Relaxed structures from a DFT study of these cases:
- tetrakis(tert-butoxo)hafnium adsorbed on a full inhibitor layer of pyridine (bound by pyridine → C5H4N* + ½ H2; 4.7 per nm²) on bare W(110)
- the reaction Hf(OtBu)4 → C16H35HfO4* + H* (by C-H scission; Hf(OtBu)4 = tetrakis(tert-butoxo)hafnium) at a full inhibitor layer of pyridine (bound by pyridine → C5H4N* + ½ H2; 4.7 per nm²) on bare W(110)
- the reaction Hf(OtBu)4 → Hf(OtBu)3* + OtBu* (Hf(OtBu)4 = tetrakis(tert-butoxo)hafnium) at a full inhibitor layer of pyridine (bound by pyridine → C5H4N* + ½ H2; 4.7 per nm²) on bare W(110)
- the reaction [C5H4N]* + Hf(OtBu)4 → OtBu* + [C5H4N]Hf(OtBu)3* (Hf(OtBu)4 = tetrakis(tert-butoxo)hafnium) at a full inhibitor layer of pyridine (bound by pyridine → C5H4N* + ½ H2; 4.7 per nm²) on bare W(110)
- tetrakis(tert-butoxo)hafnium adsorbed on a full inhibitor layer of pyridine (bound by pyridine → C5H4N* + ½ H2; 4.7 per nm²), less one molecule per cell, on bare W(110)
- the reaction Hf(OtBu)4 → C16H35HfO4* + H* (by C-H scission; Hf(OtBu)4 = tetrakis(tert-butoxo)hafnium) at a full inhibitor layer of pyridine (bound by pyridine → C5H4N* + ½ H2; 4.7 per nm²), less one molecule per cell, on bare W(110)
- the reaction Hf(OtBu)4 → Hf(OtBu)3* + OtBu* (Hf(OtBu)4 = tetrakis(tert-butoxo)hafnium) at a full inhibitor layer of pyridine (bound by pyridine → C5H4N* + ½ H2; 4.7 per nm²), less one molecule per cell, on bare W(110)
- the reaction [C5H4N]* + Hf(OtBu)4 → OtBu* + [C5H4N]Hf(OtBu)3* (Hf(OtBu)4 = tetrakis(tert-butoxo)hafnium) at a full inhibitor layer of pyridine (bound by pyridine → C5H4N* + ½ H2; 4.7 per nm²), less one molecule per cell, on bare W(110)

They can include metastable forms and reference structures, such as a clean host or a free molecule. Learned potentials proposed many of the starting structures, and made any amorphous part.

A slab (C46H60HfN6O4W84), relaxed in r2SCAN+rVV10 with the first 42 atoms held:
201
Lattice="12.9382 0 0 -5.9863 11.47 0 0 0 32.5" pbc="T T F"
W 3.862 0.273 6
W 11.586 0.819 6
W 6.373 1.365 6
W 1.159 1.912 6
W 8.883 2.458 6
W 3.669 3.004 6
W -1.545 3.55 6
W 6.179 4.096 6
W 0.965 4.643 6
W 8.69 5.189 6
W 3.476 5.735 6
W -1.738 6.281 6
W 5.986 6.827 6
W 0.772 7.374 6
W 8.497 7.92 6
W 3.283 8.466 6
W -1.931 9.012 6
W 5.793 9.558 6
W 0.579 10.104 6
W -4.635 10.651 6
W 3.09 11.197 6
W 0 0 8.235
W 7.724 0.546 8.235
W 2.51 1.092 8.235
W 10.235 1.639 8.235
W 5.021 2.185 8.235
W -0.193 2.731 8.235
W 7.531 3.277 8.235
W 2.317 3.823 8.235
W 10.042 4.37 8.235
W 4.828 4.916 8.235
W -0.386 5.462 8.235
W 7.338 6.008 8.235
W 2.124 6.554 8.235
W -3.09 7.101 8.235
W 4.635 7.647 8.235
W -0.579 8.193 8.235
W 7.145 8.739 8.235
W 1.931 9.285 8.235
W -3.283 9.832 8.235
W 4.441 10.378 8.235
W -0.772 10.924 8.235
W 3.664 3.031 10.444
W 0.974 4.633 10.443
W 3.124 11.174 10.435
W 3.869 0.288 10.495
W 11.585 0.805 10.485
W 6.397 1.359 10.496
W 1.156 1.9 10.471
W 8.88 2.446 10.468
W -1.547 3.549 10.481
W 6.182 4.059 10.47
W 8.681 5.183 10.487
W 3.474 5.739 10.47
W -1.747 6.286 10.466
W 5.992 6.822 10.486
W 0.762 7.394 10.462
W 8.505 7.939 10.473
W 3.298 8.463 10.481
W -1.907 9.017 10.475
W 5.811 9.54 10.455
W 0.58 10.109 10.482
W -4.623 10.627 10.458
W 7.856 0.512 12.648
W 2.477 1.127 12.62
W 2.243 3.854 12.628
W -0.391 5.471 12.624
W 7.304 6.016 12.617
W 2.117 6.603 12.646
W 6.924 11.455 12.644
W 10.265 1.649 12.661
W 4.869 2.262 12.704
W -0.193 2.803 12.671
W 9.977 4.393 12.668
W 4.877 4.927 12.705
W -3.094 7.124 12.656
W 4.634 7.644 12.654
W -0.577 8.211 12.663
W 7.101 8.697 12.727
W 1.892 9.268 12.702
W -3.242 9.875 12.717
W 4.452 10.366 12.691
W -0.831 10.93 12.703
W 7.544 3.303 12.76
C 6.857 1.496 14.193
N 5.553 0.936 14.302
N 2.547 5.248 14.315
N -2.654 5.794 14.345
C 3.794 5.997 14.25
C -1.349 6.421 14.275
C -0.244 1.163 14.418
N 11.528 1.962 14.429
C 2.429 10.17 14.611
C -3.937 9.442 14.697
N 3.767 10.489 14.736
C 4.547 1.815 14.783
N 7.667 9.121 14.77
C 4.916 3.236 14.867
C 7.267 2.642 14.983
C 6.284 3.602 15.215
H 3.683 1.389 15.28
H 4.139 3.85 15.297
H 8.248 2.684 15.436
H 10.373 3.381 15.429
H 5.176 7.138 15.447
H 0.103 7.531 15.442
C 11.254 2.758 15.522
H 0.962 4.567 15.481
C 1.856 5.18 15.514
H 8.614 5.32 15.494
C 9.574 5.824 15.535
C 4.209 6.649 15.463
C -0.888 7.085 15.465
H 1.452 0.552 15.599
C 0.568 1.184 15.597
H 0.576 10.023 15.68
H 6.459 4.499 15.803
C 1.638 10.223 15.775
H 5.965 8.839 15.895
C 7.025 9.052 15.944
C -3.244 9.628 15.908
H -2.183 9.839 15.86
C 4.303 10.833 15.918
H 5.353 11.096 15.912
C 2.28 5.813 16.639
C 3.485 6.572 16.617
C -1.608 7.055 16.626
C 0.22 1.908 16.706
C -0.93 2.732 16.656
C -2.874 6.405 16.661
C 2.193 10.54 17.003
H 3.983 0.276 17.117
C 7.669 9.272 17.147
C -3.902 9.555 17.124
C 3.551 10.856 17.077
H 5.661 0.797 17.325
H -1.218 3.356 17.491
H 1.7 5.709 17.547
H 3.841 7.055 17.52
H -1.211 7.513 17.526
H 0.826 1.875 17.604
H 9.467 6.396 17.564
H 9.144 2.1 17.706
H 3.298 2.749 17.668
C 4.783 0.407 17.846
H 5.005 3.135 17.924
H 9.119 3.86 17.924
H 1.584 10.554 17.9
H -3.36 9.719 18.05
H 4.011 11.137 18.017
H 7.633 2.913 18.146
H 7.11 9.223 18.073
C 8.716 2.913 18.296
H -0.956 10.895 18.261
C 4.103 2.754 18.408
H 0.968 8.227 18.515
H 2.278 0.714 18.978
C 4.353 1.354 18.958
H 3.827 3.435 19.217
H 11.004 1.905 19.42
H 2.468 8.212 19.448
C 1.4 7.993 19.491
H -1.201 8.877 19.642
C 3.115 0.819 19.672
H 10.997 3.649 19.75
H 1.268 6.925 19.682
C 9.036 2.717 19.774
O 5.405 1.434 19.911
C 10.541 2.692 20.017
H -2.659 11.306 20.101
O 8.517 1.456 20.177
H 8.755 4.799 20.338
O 0.98 10.19 20.317
H 2.822 1.492 20.48
H 7.295 3.806 20.451
C 8.377 3.811 20.612
C -0.769 8.588 20.603
C 0.741 8.819 20.59
Hf 6.892 0.594 20.789
H -1.005 7.537 20.786
H 10.745 2.493 21.071
H -1.236 9.189 21.387
H 8.577 3.644 21.673
H 2.422 8.669 21.935
C 1.346 8.486 21.95
H 1.176 7.439 22.21
O 6.648 0.803 22.683
H 0.9 9.116 22.723
H 4.635 2.49 22.899
H 4.063 0.855 23.26
C 4.651 1.691 23.644
H 6.898 3.239 23.703
C 6.088 1.248 23.904
C 6.928 2.414 24.416
H 7.966 2.1 24.54
H -0.451 10.719 24.502
H 4.181 2.056 24.559
C 6.125 0.083 24.887
H 1.166 11.214 25.028
H 6.554 2.773 25.377
H 5.718 0.375 25.857

A slab (C46H60HfN6O4W84), relaxed in r2SCAN+rVV10 with the first 42 atoms held:
201
Lattice="12.9382 0 0 -5.9863 11.47 0 0 0 32.5" pbc="T T F"
W 3.862 0.273 6
W 11.586 0.819 6
W 6.373 1.365 6
W 1.159 1.912 6
W 8.883 2.458 6
W 3.669 3.004 6
W -1.545 3.55 6
W 6.179 4.096 6
W 0.965 4.643 6
W 8.69 5.189 6
W 3.476 5.735 6
W -1.738 6.281 6
W 5.986 6.827 6
W 0.772 7.374 6
W 8.497 7.92 6
W 3.283 8.466 6
W -1.931 9.012 6
W 5.793 9.558 6
W 0.579 10.104 6
W -4.635 10.651 6
W 3.09 11.197 6
W 0 0 8.235
W 7.724 0.546 8.235
W 2.51 1.092 8.235
W 10.235 1.639 8.235
W 5.021 2.185 8.235
W -0.193 2.731 8.235
W 7.531 3.277 8.235
W 2.317 3.823 8.235
W 10.042 4.37 8.235
W 4.828 4.916 8.235
W -0.386 5.462 8.235
W 7.338 6.008 8.235
W 2.124 6.554 8.235
W -3.09 7.101 8.235
W 4.635 7.647 8.235
W -0.579 8.193 8.235
W 7.145 8.739 8.235
W 1.931 9.285 8.235
W -3.283 9.832 8.235
W 4.441 10.378 8.235
W -0.772 10.924 8.235
W 3.663 3.032 10.445
W 0.974 4.634 10.444
W 3.124 11.173 10.436
W 3.87 0.288 10.497
W 11.586 0.805 10.482
W 6.397 1.359 10.497
W 1.157 1.901 10.47
W 8.879 2.445 10.466
W -1.547 3.549 10.479
W 6.181 4.058 10.47
W 8.681 5.182 10.487
W 3.473 5.739 10.47
W -1.747 6.287 10.466
W 5.992 6.821 10.486
W 0.762 7.393 10.462
W 8.504 7.939 10.472
W 3.298 8.462 10.481
W -1.907 9.016 10.475
W 5.812 9.54 10.453
W 0.58 10.108 10.483
W -4.622 10.628 10.458
W 2.475 1.13 12.622
W 2.241 3.857 12.633
W -0.394 5.472 12.624
W 7.301 6.017 12.616
W 2.115 6.603 12.647
W 6.923 11.458 12.643
W 7.861 0.507 12.653
W 10.265 1.651 12.66
W 4.86 2.263 12.709
W -0.194 2.806 12.67
W 9.976 4.391 12.665
W 4.873 4.93 12.702
W -3.097 7.125 12.652
W 4.631 7.647 12.655
W -0.582 8.211 12.667
W 7.099 8.698 12.726
W 1.888 9.27 12.7
W -3.244 9.878 12.719
W 4.454 10.368 12.684
W -0.833 10.929 12.704
W 7.54 3.302 12.761
C 6.861 1.499 14.19
N 5.558 0.936 14.302
N 2.54 5.252 14.322
N -2.659 5.791 14.337
C 3.792 5.991 14.251
C -1.357 6.426 14.272
C -0.244 1.167 14.416
N 11.529 1.968 14.427
C 2.41 10.205 14.6
C -3.951 9.465 14.701
N 3.751 10.516 14.72
C 4.554 1.812 14.792
N 7.654 9.137 14.768
C 4.918 3.232 14.878
C 7.272 2.645 14.98
C 6.288 3.607 15.211
H 3.69 1.383 15.286
H 4.14 3.847 15.307
H 8.253 2.688 15.431
H 10.377 3.388 15.429
H 5.193 7.116 15.441
H 0.075 7.56 15.439
C 11.256 2.762 15.523
H 0.94 4.611 15.492
C 1.842 5.212 15.519
H 8.6 5.321 15.473
C 9.556 5.834 15.517
C 4.217 6.646 15.459
C -0.913 7.109 15.457
H 1.452 0.555 15.595
C 0.568 1.186 15.594
H 0.557 10.082 15.673
H 6.464 4.505 15.796
C 1.621 10.277 15.765
H 5.946 8.852 15.881
C 7.004 9.071 15.938
C -3.269 9.664 15.916
H -2.209 9.885 15.875
C 4.291 10.868 15.898
H 5.344 11.118 15.889
C 2.271 5.854 16.639
C -2.91 6.437 16.64
C 3.489 6.592 16.612
C -1.649 7.095 16.609
C 0.22 1.906 16.706
C -0.93 2.731 16.657
C 2.177 10.611 16.987
C 7.638 9.3 17.144
C -3.934 9.593 17.128
C 3.539 10.915 17.056
H 3.951 0.299 17.198
H 5.643 0.791 17.359
H -1.218 3.352 17.494
H 1.685 5.772 17.546
H 9.421 6.438 17.536
H 3.854 7.072 17.513
H -1.27 7.575 17.503
H 0.827 1.869 17.604
H 9.213 2.167 17.764
H 3.328 2.778 17.777
H 9.056 3.932 17.798
C 4.775 0.411 17.904
H 1.57 10.652 17.884
H 5.049 3.133 17.982
H 4.005 11.205 17.99
H 7.636 2.905 18.083
H 7.074 9.252 18.067
H -3.399 9.765 18.056
C 8.711 3.002 18.258
H -0.967 10.894 18.308
C 4.155 2.768 18.493
H 0.762 8.495 18.464
C 4.395 1.361 19.033
H 2.303 0.779 19.117
H 3.141 8.873 19.144
H 3.917 3.452 19.31
C 0.496 8.242 19.492
H 11.028 2.271 19.562
H -2.047 4.04 19.648
H 0.541 7.155 19.6
H -0.531 8.564 19.68
C 3.167 0.849 19.781
C 8.998 2.984 19.755
O 5.474 1.417 19.953
C 10.494 3.098 20.034
H 8.552 5.087 20.086
H 3.047 7.482 20.243
C 2.891 8.56 20.159
H -2.619 11.326 20.192
O 8.557 1.74 20.277
H 7.163 4.002 20.272
O 1.3 10.328 20.316
C 8.236 4.108 20.455
C 1.444 8.928 20.473
H 2.921 1.521 20.606
Hf 7.023 0.7 20.831
H 3.567 9.064 20.854
H 10.676 3.057 21.109
H 8.414 4.069 21.532
C 1.088 8.56 21.91
H 1.199 7.487 22.079
H 0.054 8.84 22.124
H 1.739 9.093 22.606
O 6.768 0.835 22.73
H 5.309 2.993 23.135
H 4.201 0.738 23.325
H 6.931 3.241 23.805
C 6.205 1.215 23.97
C 5.981 2.724 23.953
C 4.881 0.476 24.139
H -0.937 10.868 24.117
H 8.142 1.33 24.914
H 5.541 3.068 24.891
H 4.404 0.734 25.087
C 7.187 0.825 25.07
H 1.374 11.217 25.051
H 6.803 1.099 26.054

A slab (C46H60HfN6O4W84), relaxed in r2SCAN+rVV10 with the first 42 atoms held:
201
Lattice="12.9382 0 0 -5.9863 11.47 0 0 0 32.5" pbc="T T F"
W 3.862 0.273 6
W 11.586 0.819 6
W 6.373 1.365 6
W 1.159 1.912 6
W 8.883 2.458 6
W 3.669 3.004 6
W -1.545 3.55 6
W 6.179 4.096 6
W 0.965 4.643 6
W 8.69 5.189 6
W 3.476 5.735 6
W -1.738 6.281 6
W 5.986 6.827 6
W 0.772 7.374 6
W 8.497 7.92 6
W 3.283 8.466 6
W -1.931 9.012 6
W 5.793 9.558 6
W 0.579 10.104 6
W -4.635 10.651 6
W 3.09 11.197 6
W 0 0 8.235
W 7.724 0.546 8.235
W 2.51 1.092 8.235
W 10.235 1.639 8.235
W 5.021 2.185 8.235
W -0.193 2.731 8.235
W 7.531 3.277 8.235
W 2.317 3.823 8.235
W 10.042 4.37 8.235
W 4.828 4.916 8.235
W -0.386 5.462 8.235
W 7.338 6.008 8.235
W 2.124 6.554 8.235
W -3.09 7.101 8.235
W 4.635 7.647 8.235
W -0.579 8.193 8.235
W 7.145 8.739 8.235
W 1.931 9.285 8.235
W -3.283 9.832 8.235
W 4.441 10.378 8.235
W -0.772 10.924 8.235
W 6.198 4.08 10.44
W 0.983 4.618 10.439
W -1.734 6.26 10.449
W 3.877 0.277 10.48
W 11.582 0.813 10.48
W 6.377 1.375 10.473
W 1.174 1.899 10.483
W 8.876 2.444 10.491
W 3.66 2.983 10.5
W -1.543 3.547 10.469
W 8.694 5.202 10.496
W 3.468 5.726 10.463
W 5.982 6.836 10.484
W 0.764 7.381 10.456
W 8.487 7.926 10.459
W 3.296 8.471 10.488
W -1.932 8.993 10.481
W 5.798 9.576 10.456
W 0.594 10.118 10.481
W -4.591 10.646 10.458
W 3.107 11.184 10.492
W 4.864 4.979 12.616
W -0.38 5.436 12.58
W 2.123 6.563 12.647
W 4.609 7.683 12.608
W -0.578 8.192 12.642
W -3.312 9.837 12.642
W -0.84 10.901 12.597
W 6.949 11.443 12.631
W 7.708 0.57 12.737
W 10.263 1.661 12.669
W 5.048 2.175 12.701
W -0.209 2.801 12.662
W 7.549 3.37 12.662
W 2.231 3.81 12.691
W 9.996 4.394 12.699
W 7.288 6.03 12.692
W -3.03 7.115 12.669
W 7.117 8.754 12.651
W 1.899 9.239 12.662
W 4.405 10.396 12.758
W 2.52 1.105 12.909
H 3.453 2.593 13.736
C 3.747 5.825 14.238
C -1.282 6.502 14.237
C -4.1 8.28 14.22
C 11.935 0.549 14.395
N 11.701 1.951 14.392
N 6.267 2.633 14.446
N 2.493 5.137 14.357
N -2.498 5.717 14.363
N 7.747 7.345 14.369
C 1.919 10.631 14.417
C 7.44 1.875 14.453
N 3.203 10.105 14.575
C 2.041 1.14 15.155
H 1.578 0.161 15.304
H 1.217 1.854 15.26
H 5.015 7.216 15.292
H 0.137 7.702 15.349
H -2.829 9.654 15.276
H -0.02 10.78 15.307
H 5.051 4.015 15.422
C 4.109 6.628 15.364
C -0.791 7.141 15.423
C -3.698 9.009 15.38
H 4.737 0.834 15.474
C 5.963 3.444 15.52
H -1.64 3.687 15.467
H 0.888 4.545 15.534
C 1.789 5.148 15.539
C 1.002 10.476 15.484
C 8.234 1.91 15.635
C 11.447 2.621 15.569
H 9.013 4.9 15.644
C 9.873 5.562 15.616
C 7.263 7.115 15.642
H 9.129 1.3 15.653
H 6.626 6.246 15.737
H 6.202 10.327 15.695
C 5.921 11.372 15.667
C 3.559 9.595 15.79
H 4.555 9.188 15.853
C 4.202 0.567 16.385
C 2.902 1.345 16.425
H -1.965 10.959 16.378
C 3.403 6.607 16.53
C 2.224 5.83 16.633
C -1.395 6.968 16.636
C -4.316 8.859 16.589
C 7.875 2.649 16.729
O 3.237 2.727 16.689
C 6.713 3.45 16.659
C -2.541 6.135 16.731
C 7.623 7.866 16.721
C 1.395 10.034 16.723
C 11.639 0.583 16.82
C 11.398 1.982 16.769
C 2.726 9.622 16.879
H 4.829 0.807 17.246
H 3.751 7.163 17.383
H 6.393 4.07 17.487
H 1.645 5.797 17.548
H -0.971 7.42 17.526
H -3.966 9.399 17.459
H 0.694 9.992 17.549
H -4.314 11.352 17.497
C 2.018 0.909 17.603
H 1.137 1.551 17.628
H 8.483 2.636 17.627
H 11.182 2.552 17.663
H -3.019 5.95 17.686
H 7.22 7.612 17.692
H 11.662 0.07 17.775
H 3.099 9.277 17.835
H -0.398 4.229 18.264
Hf 3.487 3.392 18.535
H 6.589 0.759 18.642
H 2.543 0.976 18.564
H 5.39 7.544 18.71
O 4.571 5.016 18.756
H 7.135 5.672 18.912
H -1.579 10.937 19.042
H -0.004 5.656 19.231
H -0.12 1.895 19.348
C -0.356 4.623 19.281
O 4.489 2.09 19.531
O 1.837 3.718 19.471
C 6.6 0.993 19.708
H -1.366 4.626 19.699
C 4.967 7.206 19.657
H 3.899 7.435 19.662
H 7.117 1.946 19.837
C 5.178 5.704 19.842
C 6.669 5.37 19.853
H 6.805 4.293 19.973
C 0.593 3.784 20.134
C -1.534 11.226 20.093
H 7.168 0.219 20.23
C 5.179 1.09 20.257
C 0.052 2.367 20.316
H 5.442 7.765 20.467
H -2.555 11.301 20.474
H -1.017 10.44 20.648
H 7.181 5.879 20.673
H 0.774 1.763 20.869
H -0.89 2.38 20.87
H 3.469 5.517 21.149
C 4.531 5.271 21.157
H 4.631 4.193 21.294
H 1.181 5.456 21.37
C 0.8 4.441 21.496
C 5.207 1.486 21.731
H 5.777 2.406 21.869
H -0.14 4.493 22.049
H 4.998 5.771 22.008
H 4.191 1.647 22.097
H 1.521 3.87 22.085
H 5.673 0.703 22.333

A slab (C46H60HfN6O4W84), relaxed in r2SCAN+rVV10 with the first 42 atoms held:
201
Lattice="12.9382 0 0 -5.9863 11.47 0 0 0 32.5" pbc="T T F"
W 3.862 0.273 6
W 11.586 0.819 6
W 6.373 1.365 6
W 1.159 1.912 6
W 8.883 2.458 6
W 3.669 3.004 6
W -1.545 3.55 6
W 6.179 4.096 6
W 0.965 4.643 6
W 8.69 5.189 6
W 3.476 5.735 6
W -1.738 6.281 6
W 5.986 6.827 6
W 0.772 7.374 6
W 8.497 7.92 6
W 3.283 8.466 6
W -1.931 9.012 6
W 5.793 9.558 6
W 0.579 10.104 6
W -4.635 10.651 6
W 3.09 11.197 6
W 0 0 8.235
W 7.724 0.546 8.235
W 2.51 1.092 8.235
W 10.235 1.639 8.235
W 5.021 2.185 8.235
W -0.193 2.731 8.235
W 7.531 3.277 8.235
W 2.317 3.823 8.235
W 10.042 4.37 8.235
W 4.828 4.916 8.235
W -0.386 5.462 8.235
W 7.338 6.008 8.235
W 2.124 6.554 8.235
W -3.09 7.101 8.235
W 4.635 7.647 8.235
W -0.579 8.193 8.235
W 7.145 8.739 8.235
W 1.931 9.285 8.235
W -3.283 9.832 8.235
W 4.441 10.378 8.235
W -0.772 10.924 8.235
W 6.196 4.089 10.445
W -1.733 6.26 10.444
W -4.604 10.633 10.444
W 3.875 0.27 10.476
W 11.575 0.812 10.477
W 6.372 1.378 10.478
W 1.179 1.897 10.497
W 8.878 2.446 10.487
W 3.667 2.992 10.516
W -1.541 3.544 10.466
W 0.994 4.618 10.455
W 8.695 5.206 10.492
W 3.462 5.716 10.478
W 5.981 6.836 10.488
W 0.76 7.376 10.452
W 8.481 7.926 10.461
W 3.292 8.468 10.487
W -1.936 8.987 10.476
W 5.792 9.574 10.458
W 0.589 10.113 10.476
W 3.104 11.184 10.484
W -0.235 2.805 12.642
W 7.568 3.39 12.646
W 4.857 4.968 12.637
W -0.379 5.437 12.579
W 2.116 6.55 12.643
W 4.591 7.666 12.62
W -0.586 8.183 12.642
W -3.319 9.85 12.641
W -0.83 10.885 12.58
W 6.923 11.439 12.639
W 7.725 0.556 12.72
W 2.483 1.105 12.732
W 10.258 1.658 12.674
W 5.103 2.148 12.705
W 10 4.408 12.697
W 7.281 6.039 12.709
W -3.041 7.128 12.663
W 7.11 8.75 12.655
W 1.888 9.238 12.656
W 2.254 3.775 12.834
W 4.396 10.386 12.755
H 4.122 3.531 13.624
C 3.779 5.931 14.243
C -1.287 6.543 14.227
C -4.079 8.285 14.203
C 12.011 0.577 14.44
C 7.566 1.848 14.436
N 11.693 1.96 14.398
N 6.427 2.66 14.426
N 2.5 5.284 14.403
N -2.491 5.741 14.355
N 7.747 7.377 14.397
C 1.899 10.627 14.411
N 3.195 10.134 14.583
H 1.622 1.14 14.656
C 2.16 2.132 14.778
H 1.289 2.75 15.04
H 4.804 1.25 15.231
H -2.791 9.711 15.177
C 4.198 6.731 15.349
H 5.137 7.259 15.262
H 0.092 7.802 15.326
C -3.691 9.112 15.304
H -0.041 10.814 15.307
H -1.696 3.711 15.428
H 5.315 4.152 15.374
C -0.825 7.223 15.402
C 6.188 3.525 15.48
C 0.985 10.513 15.486
C 8.355 1.847 15.626
C 11.437 2.657 15.559
H 0.823 4.923 15.571
H 9.018 4.933 15.638
C 1.778 5.436 15.561
C 9.868 5.606 15.605
H 9.204 1.176 15.662
C 7.29 7.225 15.692
C 5.994 11.425 15.723
C 3.563 9.677 15.815
H 6.287 10.385 15.775
H -2.231 11.458 15.847
H 6.691 6.341 15.868
H 4.568 9.296 15.892
C 4.116 1 16.036
C 2.953 1.972 16.108
C 3.495 6.793 16.518
C -4.345 9.085 16.505
O 3.431 3.224 16.598
C 6.932 3.499 16.622
C 2.245 6.14 16.629
C -1.448 7.079 16.61
C 8.034 2.617 16.709
C -2.578 6.224 16.711
C 7.62 8.077 16.707
C 1.389 10.116 16.738
H 1.52 0.486 16.814
C 11.43 2.053 16.777
C 11.694 0.658 16.859
C 2.727 9.727 16.902
H 4.663 1.019 16.982
C 1.95 1.435 17.138
H 1.133 2.148 17.261
H -4.037 9.728 17.322
H 6.658 4.155 17.44
H 3.894 7.338 17.358
H 1.646 6.206 17.529
H -1.055 7.575 17.49
H 8.631 2.569 17.613
H 0.696 10.1 17.571
H 11.216 2.641 17.66
H -3.069 6.059 17.662
H 7.218 7.893 17.694
H 11.724 0.168 17.828
H 3.106 9.421 17.869
H 2.437 1.266 18.105
H -0.37 4.435 18.24
H 6.502 0.941 18.51
Hf 3.612 3.718 18.493
H -1.695 11.138 18.662
O 4.825 5.219 18.805
H 7.325 5.997 18.846
H 5.462 7.793 18.792
H -0.036 5.883 19.197
H 0.126 2.13 19.273
C -0.316 4.83 19.257
O 4.386 2.227 19.415
O 1.942 4.09 19.372
C 6.464 1.079 19.592
H -1.308 4.764 19.71
C 5.1 7.404 19.745
C -1.711 11.325 19.737
H 6.979 2.012 19.831
C 6.934 5.682 19.815
H 4.018 7.55 19.788
H 7.148 4.617 19.939
C 5.427 5.918 19.883
H 7 0.255 20.069
C 5.019 1.146 20.075
C 0.716 4.054 20.071
H -2.752 11.392 20.061
C 0.289 2.598 20.244
H -1.247 10.475 20.243
H 7.457 6.234 20.599
H 5.559 7.981 20.55
H 1.072 2.043 20.767
H -0.633 2.529 20.825
C 4.869 5.398 21.206
H 3.789 5.556 21.246
H 5.063 4.328 21.3
H 1.263 5.739 21.307
C 0.923 4.709 21.434
C 4.965 1.395 21.58
H 5.534 2.289 21.84
H 3.931 1.535 21.901
H 1.677 4.162 22.003
H -0.006 4.72 22.008
H 5.389 0.551 22.126
H 5.325 5.909 22.056

A slab (C30H24N6W84), relaxed in r2SCAN+rVV10 with the first 42 atoms held:
144
Lattice="12.9382 0 0 -5.9863 11.47 0 0 0 25" pbc="T T F"
W 3.862 0.273 6
W 11.586 0.819 6
W 6.373 1.365 6
W 1.159 1.912 6
W 8.883 2.458 6
W 3.669 3.004 6
W -1.545 3.55 6
W 6.179 4.096 6
W 0.965 4.643 6
W 8.69 5.189 6
W 3.476 5.735 6
W -1.738 6.281 6
W 5.986 6.827 6
W 0.772 7.374 6
W 8.497 7.92 6
W 3.283 8.466 6
W -1.931 9.012 6
W 5.793 9.558 6
W 0.579 10.104 6
W -4.635 10.651 6
W 3.09 11.197 6
W 0 0 8.235
W 7.724 0.546 8.235
W 2.51 1.092 8.235
W 10.235 1.639 8.235
W 5.021 2.185 8.235
W -0.193 2.731 8.235
W 7.531 3.277 8.235
W 2.317 3.823 8.235
W 10.042 4.37 8.235
W 4.828 4.916 8.235
W -0.386 5.462 8.235
W 7.338 6.008 8.235
W 2.124 6.554 8.235
W -3.09 7.101 8.235
W 4.635 7.647 8.235
W -0.579 8.193 8.235
W 7.145 8.739 8.235
W 1.931 9.285 8.235
W -3.283 9.832 8.235
W 4.441 10.378 8.235
W -0.772 10.924 8.235
W 0.99 4.618 10.442
W -1.731 6.259 10.448
W 5.797 9.565 10.429
W 3.862 0.28 10.479
W 11.577 0.819 10.49
W 6.377 1.372 10.504
W 1.166 1.899 10.475
W 8.871 2.451 10.495
W 3.673 3.012 10.471
W -1.542 3.543 10.483
W 6.184 4.09 10.489
W 8.694 5.197 10.506
W 3.477 5.736 10.472
W 5.989 6.833 10.478
W 0.758 7.379 10.456
W 8.491 7.919 10.467
W 3.284 8.474 10.47
W -1.939 8.994 10.49
W 0.576 10.112 10.471
W -4.621 10.628 10.455
W 3.098 11.197 10.478
W 2.57 1.117 12.618
W 2.34 3.836 12.648
W -0.36 5.456 12.61
W 2.073 6.612 12.629
W 4.591 7.647 12.624
W 7.125 8.746 12.634
W -0.821 10.89 12.618
W 6.942 11.431 12.642
W 7.735 0.545 12.749
W 10.305 1.667 12.686
W 5.039 2.146 12.698
W -0.142 2.789 12.665
W 7.557 3.347 12.701
W 9.998 4.383 12.695
W 4.857 4.971 12.656
W 7.28 6.017 12.7
W -3.029 7.116 12.691
W -0.586 8.213 12.66
W 1.858 9.312 12.682
W -3.312 9.835 12.662
W 4.464 10.36 12.685
C 3.697 6.407 14.246
C -4.113 8.26 14.234
N 2.999 5.149 14.262
C -1.291 6.424 14.277
C -0.167 1.136 14.411
N 11.615 1.948 14.447
N -2.555 5.716 14.373
N 7.663 7.406 14.356
C 7.42 1.828 14.479
N 6.215 2.544 14.47
C 2.398 10.266 14.562
N 3.774 10.437 14.686
H -2.838 9.63 15.326
H 1.987 3.703 15.396
H 0.178 7.519 15.428
C -3.764 9.059 15.376
H 1.556 0.507 15.535
H 10.513 3.378 15.487
H 4.906 3.833 15.455
C 2.503 4.656 15.471
C -0.793 7.034 15.479
C 3.799 7.086 15.51
H 4.281 8.057 15.51
C 0.669 1.131 15.572
C 11.382 2.74 15.555
C 5.844 3.302 15.558
H 8.825 5.065 15.596
C 9.746 5.64 15.6
H 6.215 6.625 15.623
C 6.992 7.376 15.564
H 9.153 1.396 15.677
C 8.208 1.924 15.662
H 0.562 10.164 15.658
C 1.638 10.26 15.747
C 4.372 10.545 15.888
H 5.451 10.655 15.876
C -4.524 9.071 16.513
C 2.633 5.321 16.643
C 7.307 8.19 16.609
C 0.351 1.841 16.699
C -0.79 2.68 16.68
C 6.569 3.322 16.713
C -2.683 6.206 16.723
C 3.291 6.58 16.668
C -1.456 6.927 16.667
C 7.787 2.608 16.772
C 2.246 10.36 16.989
C 3.637 10.503 17.058
H -4.245 9.695 17.353
H -1.056 3.301 17.526
H 2.205 4.888 17.539
H 6.733 8.108 17.524
H 0.98 1.789 17.581
H 6.206 3.898 17.555
H 3.359 7.15 17.586
H -1.034 7.353 17.57
H 8.394 2.621 17.67
H 9.713 6.1 17.654
H 1.651 10.342 17.895
H 4.149 10.593 18.008
